Relaxed structures from a DFT study of one Co atom on free-standing graphene with a single C vacancy

They can include metastable forms and reference structures, such as a clean host or a free molecule. Learned potentials proposed many of the starting structures, and made any amorphous part.

A slab (C71Co, net moment 3 μB), relaxed in r2SCAN+rVV10:
72
Lattice="14.7285 0 0 -7.3642 12.7552 0 0 0 14" pbc="T T F"
C 7.36 0 6.321
C 7.361 1.416 6.323
C 6.133 2.125 6.344
C 8.588 2.125 6.322
C 6.134 3.542 6.328
C 8.588 3.542 6.306
C 4.906 4.251 6.345
C 7.361 4.251 6.303
C 9.816 4.251 6.307
C -2.458 5.671 6.303
C -0.003 5.673 6.339
C 2.452 5.671 6.34
C 4.906 5.668 6.324
C 7.361 5.668 6.307
C 9.816 5.668 6.292
C -1.231 6.379 6.299
C 1.224 6.379 6.319
C 3.679 6.377 6.323
C 6.133 6.377 6.324
C 8.588 6.377 6.308
C 11.043 6.377 6.287
C -3.683 7.792 6.302
C -1.23 7.795 6.282
C 1.223 7.794 6.296
C 3.676 7.792 6.328
C -2.456 8.502 6.298
C -0.004 8.503 6.285
C 2.449 8.502 6.316
C -2.454 9.918 6.336
C -0.004 9.919 6.294
C 2.447 9.917 6.339
C -1.229 10.628 6.317
C 1.222 10.627 6.315
C -1.228 12.045 6.337
C 1.221 12.044 6.326
C 4.915 -0.001 6.401
C 9.807 -0.001 6.376
C 4.91 1.416 6.404
C 9.812 1.416 6.371
C 11.043 2.125 6.427
C 3.68 3.546 6.405
C 11.042 3.545 6.36
C -0.003 4.26 6.432
C 2.456 4.258 6.403
C 12.266 4.258 6.363
C 6.131 7.791 6.372
C 8.59 7.792 6.361
C 4.902 8.495 6.378
C 7.361 8.503 6.428
C 9.819 8.496 6.362
C -3.678 10.624 6.43
C 3.671 10.624 6.424
C 3.679 2.125 6.468
C -1.235 3.558 6.462
C 1.229 3.559 6.486
C -4.901 9.908 6.461
C 4.894 9.908 6.463
C -3.669 12.042 6.484
C 3.662 12.042 6.462
C 2.464 1.424 6.616
C 12.258 1.424 6.582
C -1.241 2.151 6.634
C 7.361 9.905 6.582
C -6.124 10.607 6.633
C 6.116 10.607 6.629
C 4.879 12.75 6.629
C 1.234 2.151 6.655
C -4.886 12.75 6.655
C 6.044 11.994 6.837
C -0.005 1.518 6.851
C -6.053 11.993 6.852
Co 7.355 12.751 7.718
